Relaxed structures: Pmmn Ag3Sn(001) on Fm-3m LaSe(100)

4 cells of Ag3Sn(001) on 6 of LaSe(100), with [010] along [001]; the film is strained by +1.0% and −4.2% in the plane and +2.2% along its normal. The learned potential PET-MAD placed the film on the substrate, for up to three pairs of terminations. DFT then relaxed up to 6 Å on each side of the interface, with the rest of the substrate held and the rest of the film rigid, and the same atoms of each slab alone.

The interface (72 Ag, 24 La, 24 Se and 24 Sn atoms), relaxed in r2SCAN+rVV10:
144
Lattice="4.3016 4.3016 0 -12.9049 12.9049 0 0 0 40.32" pbc="T T F"
Se -0.001 0.008 7.049
Se -4.303 4.31 7.049
Se -0.001 4.31 7.049
Se -8.604 8.611 7.049
Se -4.303 8.611 7.049
Se -8.604 12.913 7.049
La -2.153 2.159 7.342
La 2.149 2.159 7.342
La -6.455 6.461 7.342
La -2.153 6.461 7.342
La -10.756 10.762 7.342
La -6.455 10.762 7.342
La -0.001 0.003 10.199
Se -2.152 2.154 10.243
Se 2.15 2.154 10.243
La -4.302 4.304 10.199
La -0.001 4.304 10.199
Se -6.454 6.456 10.243
Se -2.152 6.455 10.243
La -8.604 8.606 10.199
La -4.302 8.606 10.199
Se -10.755 10.757 10.243
Se -6.453 10.757 10.243
La -8.604 12.907 10.199
La -2.142 2.158 13.206
La -6.441 6.449 13.227
La -2.149 6.467 13.225
La -10.755 10.765 13.225
La -6.447 10.757 13.205
La -10.737 15.058 13.226
Se 0.006 4.306 13.326
Se -8.595 8.61 13.329
Se 0.008 0.011 13.397
Se -4.29 4.307 13.396
Se -4.299 8.609 13.397
Se -8.595 12.908 13.396
Se 2.141 6.439 16.157
Se -2.108 6.493 16.184
Se -2.166 10.735 16.188
Se -6.408 10.796 16.152
Se -6.464 15.043 16.186
Se -10.706 15.1 16.186
La 0.022 4.32 16.463
La -8.59 8.614 16.472
La 0.04 0.062 16.823
La -4.244 4.332 16.805
La -4.333 8.595 16.819
La -8.602 12.879 16.797
Sn -1.039 3.186 19.249
Sn -7.425 9.701 19.245
Ag 1.163 5.4 19.328
Sn -4.24 6.453 19.301
Ag -5.337 11.803 19.343
Sn -10.7 12.906 19.3
Ag -2.091 8.602 19.387
Ag -8.536 15.053 19.386
Ag 1.683 2.723 19.986
Ag -1.515 5.911 19.979
Ag -6.957 6.987 19.999
Ag -10.145 10.185 19.983
Ag -0.485 0.531 20.075
Ag -3.701 3.757 20.057
Ag -4.771 9.149 20.074
Ag -7.996 12.366 20.054
Ag -2.05 2.19 21.846
Ag 0.061 4.297 21.82
Ag -5.303 5.404 21.848
Ag -3.164 7.496 21.847
Ag -8.531 8.611 21.827
Ag -6.427 10.719 21.848
Ag -11.732 11.835 21.847
Ag -9.641 13.974 21.845
Ag 0.615 1.625 22.666
Sn 2.766 3.78 22.706
Ag -2.61 4.85 22.667
Sn -0.456 7 22.7
Ag -5.858 8.056 22.669
Sn -3.713 10.206 22.704
Ag -9.084 11.284 22.669
Sn -6.934 13.429 22.697
Sn -1.006 3.23 24.499
Ag 1.145 5.382 24.546
Sn -4.232 6.456 24.499
Ag -2.081 8.608 24.546
Sn -7.458 9.683 24.499
Ag -5.307 11.834 24.546
Sn -10.684 12.909 24.499
Ag -8.534 15.06 24.546
Ag -0.468 0.541 25.407
Ag 1.681 2.693 25.407
Ag -3.695 3.767 25.407
Ag -1.545 5.92 25.407
Ag -6.921 6.993 25.407
Ag -4.772 9.146 25.407
Ag -10.147 10.22 25.407
Ag -7.998 12.372 25.407
Ag -2.081 2.157 27.118
Ag 0.071 4.305 27.118
Ag -5.307 5.383 27.118
Ag -3.155 7.531 27.118
Ag -8.533 8.609 27.118
Ag -6.381 10.757 27.118
Ag -11.76 11.835 27.118
Ag -9.607 13.984 27.118
Ag 0.607 1.616 27.98
Sn 2.757 3.767 28.026
Ag -2.619 4.842 27.98
Sn -0.469 6.994 28.026
Ag -5.846 8.068 27.98
Sn -3.695 10.22 28.026
Ag -9.072 11.295 27.98
Sn -6.921 13.446 28.026
Sn -1.009 3.228 29.757
Ag 1.143 5.38 29.831
Sn -4.235 6.454 29.757
Ag -2.083 8.607 29.831
Sn -7.461 9.681 29.757
Ag -5.309 11.833 29.831
Sn -10.687 12.907 29.757
Ag -8.535 15.059 29.831
Ag -0.487 0.522 30.654
Ag 1.697 2.708 30.65
Ag -3.714 3.748 30.654
Ag -1.529 5.934 30.65
Ag -6.94 6.974 30.654
Ag -4.755 9.16 30.65
Ag -10.166 10.201 30.654
Ag -7.981 12.387 30.65
Ag -2.109 2.129 32.414
Ag 0.094 4.332 32.409
Ag -5.335 5.356 32.414
Ag -3.132 7.558 32.409
Ag -8.562 8.582 32.414
Ag -6.359 10.784 32.409
Ag -11.788 11.808 32.414
Ag -9.585 14.011 32.409
Ag 0.605 1.618 33.084
Ag -2.621 4.845 33.084
Ag -5.847 8.071 33.084
Ag -9.073 11.297 33.084
Sn 2.752 3.77 33.321
Sn -0.474 6.996 33.321
Sn -3.7 10.222 33.321
Sn -6.927 13.448 33.321

The strained slab of Pmmn Ag3Sn(001) alone (72 Ag and 24 Sn atoms), relaxed in r2SCAN+rVV10:
96
Lattice="4.3016 4.3016 0 -12.9049 12.9049 0 0 0 28" pbc="T T F"
Sn -0.999 3.239 6.912
Sn -4.225 6.465 6.913
Sn -7.451 9.691 6.914
Sn -10.677 12.918 6.914
Ag 1.151 5.389 7.18
Ag -2.074 8.615 7.181
Ag -5.301 11.841 7.181
Ag -8.528 15.068 7.18
Ag -0.428 0.584 7.841
Ag 1.655 2.667 7.842
Ag -3.653 3.81 7.841
Ag -1.571 5.893 7.842
Ag -6.88 7.036 7.842
Ag -4.796 9.119 7.842
Ag -10.107 10.262 7.841
Ag -8.023 12.346 7.842
Ag -2.051 2.186 9.589
Ag 0.056 4.292 9.591
Ag -5.277 5.412 9.59
Ag -3.17 7.518 9.591
Ag -8.503 8.639 9.59
Ag -6.396 10.745 9.592
Ag -11.729 11.864 9.59
Ag -9.623 13.971 9.592
Ag 0.615 1.625 10.436
Ag -2.611 4.851 10.436
Ag -5.837 8.078 10.436
Ag -9.063 11.304 10.436
Sn 2.766 3.776 10.464
Sn -0.459 7.002 10.464
Sn -3.686 10.229 10.464
Sn -6.912 13.455 10.464
Sn -0.996 3.239 12.24
Sn -4.222 6.466 12.24
Sn -7.448 9.692 12.24
Sn -10.674 12.918 12.24
Ag 1.155 5.391 12.287
Ag -2.071 8.617 12.287
Ag -5.297 11.843 12.287
Ag -8.524 15.069 12.287
Ag -0.458 0.55 13.148
Ag 1.691 2.703 13.149
Ag -3.685 3.776 13.148
Ag -1.535 5.929 13.149
Ag -6.911 7.003 13.148
Ag -4.762 9.155 13.149
Ag -10.137 10.229 13.148
Ag -7.988 12.381 13.149
Ag -2.071 2.166 14.859
Ag 0.081 4.314 14.859
Ag -5.297 5.392 14.859
Ag -3.145 7.54 14.859
Ag -8.523 8.618 14.859
Ag -6.371 10.767 14.859
Ag -11.75 11.845 14.859
Ag -9.597 13.993 14.859
Ag 0.617 1.625 15.721
Ag -2.61 4.851 15.721
Ag -5.836 8.078 15.721
Ag -9.062 11.304 15.721
Sn 2.768 3.776 15.767
Sn -0.459 7.003 15.767
Sn -3.685 10.229 15.767
Sn -6.911 13.455 15.767
Sn -0.999 3.237 17.498
Sn -4.225 6.463 17.498
Sn -7.451 9.69 17.498
Sn -10.677 12.916 17.498
Ag 1.153 5.389 17.572
Ag -2.073 8.616 17.572
Ag -5.299 11.842 17.572
Ag -8.525 15.068 17.572
Ag -0.477 0.531 18.396
Ag 1.707 2.717 18.391
Ag -3.704 3.757 18.396
Ag -1.519 5.943 18.391
Ag -6.93 6.983 18.396
Ag -4.745 9.169 18.391
Ag -10.156 10.21 18.396
Ag -7.971 12.396 18.391
Ag 0.104 4.341 20.15
Ag -3.122 7.567 20.15
Ag -6.349 10.794 20.15
Ag -9.575 14.02 20.15
Ag -2.099 2.138 20.155
Ag -5.325 5.365 20.155
Ag -8.552 8.591 20.155
Ag -11.778 11.817 20.155
Ag 0.615 1.628 20.825
Ag -2.611 4.854 20.825
Ag -5.837 8.08 20.825
Ag -9.063 11.306 20.825
Sn 2.762 3.779 21.062
Sn -0.464 7.005 21.062
Sn -3.69 10.231 21.062
Sn -6.917 13.457 21.062
